Relaxed structures: P63/mmc K3As(0001) on P42/mnm SnO2(101)

2 cells of K3As(0001) on 2 of SnO2(101), with [11-20] along [10-1]; the film is strained by −0.4% and −4.7% in the plane and +1.1% along its normal. The learned potential PET-MAD placed the film on the substrate, for up to three pairs of terminations. DFT then relaxed up to 6 Å on each side of the interface, with the rest of the substrate held and the rest of the film rigid, and the same atoms of each slab alone.

The interface (10 As, 30 K, 56 O and 28 Sn atoms), relaxed in r2SCAN+rVV10:
124
Lattice="0 5.7317 0 -9.5039 0 0 0 0 57.6" pbc="T T F"
O -8.627 0.989 6.746
O -3.876 0.989 6.746
O -8.009 3.851 6.745
O -3.257 3.851 6.745
Sn -7.309 2.227 7.618
Sn -2.557 2.227 7.618
Sn -9.322 5.092 7.619
Sn -4.57 5.092 7.619
O -6.218 0.513 8.317
O -1.466 0.513 8.317
O -5.663 3.379 8.319
O -0.911 3.379 8.319
O -8.049 2.027 9.5
O -3.297 2.027 9.5
O -8.584 4.892 9.501
O -3.832 4.892 9.501
Sn -7.097 0.357 10.226
Sn -2.345 0.357 10.226
Sn -4.784 3.222 10.226
Sn -0.032 3.222 10.226
O -5.679 1.568 11.047
O -0.927 1.568 11.047
O -6.204 4.433 11.045
O -1.452 4.433 11.045
O -8.052 0.232 12.074
O -3.3 0.232 12.074
O -8.58 3.098 12.074
O -3.828 3.098 12.074
Sn -4.752 1.436 12.886
Sn 0 1.436 12.886
Sn -7.128 4.302 12.886
Sn -2.376 4.302 12.886
O -6.204 2.64 13.698
O -1.452 2.64 13.698
O -5.676 5.506 13.698
O -0.923 5.506 13.698
O -8.58 1.306 14.731
O -3.828 1.306 14.731
O -8.052 4.172 14.731
O -3.3 4.172 14.731
Sn -7.128 2.51 15.543
Sn -2.376 2.51 15.543
Sn -4.752 5.376 15.543
Sn 0 5.376 15.543
O -6.204 0.848 16.355
O -1.452 0.848 16.355
O -5.676 3.714 16.355
O -0.923 3.714 16.355
O -8.052 2.38 17.388
O -3.3 2.38 17.388
O -8.58 5.246 17.388
O -3.828 5.246 17.388
Sn -7.128 0.718 18.2
Sn -2.376 0.718 18.2
Sn -4.752 3.584 18.2
Sn 0 3.584 18.2
O -5.676 1.922 19.012
O -0.923 1.922 19.012
O -6.204 4.788 19.012
O -1.452 4.788 19.012
O -3.312 0.586 20.041
O -8.571 3.449 20.048
O -8.043 0.581 20.053
O -3.839 3.448 20.051
Sn -2.412 4.656 20.84
Sn -9.464 1.782 20.854
Sn -4.742 1.78 20.857
Sn -7.151 4.647 20.87
O -0.964 0.141 21.629
O -1.417 3.009 21.601
O -5.704 0.129 21.661
O -6.182 2.995 21.663
O -8.587 1.615 22.78
O -3.83 1.624 22.753
O -8.053 4.499 22.791
O -3.298 4.485 22.752
Sn -2.232 2.77 23.421
Sn -6.995 2.775 23.512
Sn -4.868 5.639 23.5
Sn -0.188 5.636 23.481
O -1.458 1.202 24.408
O -0.964 4.038 24.409
O -6.109 1.225 24.473
O -5.713 4.077 24.472
K -6.934 5.437 26.43
K -1.178 2.612 26.557
K -4.998 2.585 26.767
As -8.091 2.569 28.529
As -3.583 5.431 28.457
K -0.355 5.441 28.552
K -2.424 2.568 29.991
K -6.543 5.438 29.963
K -8.336 2.57 31.82
K -3.584 5.436 31.82
K -5.164 2.572 33.54
As -1.963 2.573 33.542
As -6.714 5.439 33.542
K -0.412 5.438 33.54
K -8.337 2.572 35.263
K -3.585 5.438 35.263
K -2.015 2.571 36.959
K -6.767 5.437 36.959
As -8.387 2.571 38.681
K -5.188 2.571 38.68
As -3.635 5.437 38.681
K -0.436 5.437 38.68
K -2.015 2.571 40.402
K -6.767 5.437 40.402
K -8.336 2.57 42.098
K -3.584 5.436 42.098
K -5.164 2.572 43.819
As -1.963 2.573 43.821
As -6.714 5.439 43.821
K -0.412 5.438 43.819
K -8.337 2.572 45.541
K -3.585 5.438 45.541
K -2.033 2.57 47.265
K -6.785 5.436 47.265
As -8.416 2.567 49.002
K -5.207 2.568 49.008
As -3.664 5.433 49.002
K -0.455 5.434 49.008
K -1.975 2.567 50.802
K -6.727 5.433 50.802

The strained slab of P63/mmc K3As(0001) alone (10 As and 30 K atoms), relaxed in r2SCAN+rVV10:
40
Lattice="0 5.7317 0 -9.5039 0 0 0 0 38.4" pbc="T T F"
K -1.953 2.58 7.08
K -6.717 5.462 7.082
As -8.396 2.574 8.885
K -5.192 2.577 8.874
As -3.643 5.44 8.886
K -0.433 5.442 8.889
K -2.01 2.575 10.619
K -6.76 5.436 10.616
K -8.313 2.574 12.337
K -3.561 5.44 12.337
K -5.14 2.576 14.058
As -1.939 2.577 14.059
As -6.691 5.443 14.059
K -0.388 5.442 14.058
K -8.313 2.576 15.78
K -3.561 5.442 15.78
K -1.992 2.575 17.476
K -6.744 5.441 17.476
As -8.363 2.575 19.198
K -5.164 2.575 19.197
As -3.611 5.441 19.198
K -0.412 5.441 19.197
K -1.992 2.575 20.919
K -6.744 5.441 20.919
K -8.313 2.574 22.616
K -3.561 5.44 22.616
K -5.14 2.576 24.336
As -1.939 2.577 24.338
As -6.691 5.443 24.338
K -0.388 5.442 24.336
K -8.313 2.576 26.059
K -3.561 5.442 26.059
K -2.01 2.574 27.783
K -6.761 5.44 27.783
As -8.393 2.571 29.519
K -5.184 2.572 29.525
As -3.641 5.436 29.519
K -0.432 5.438 29.525
K -1.952 2.571 31.32
K -6.704 5.437 31.32
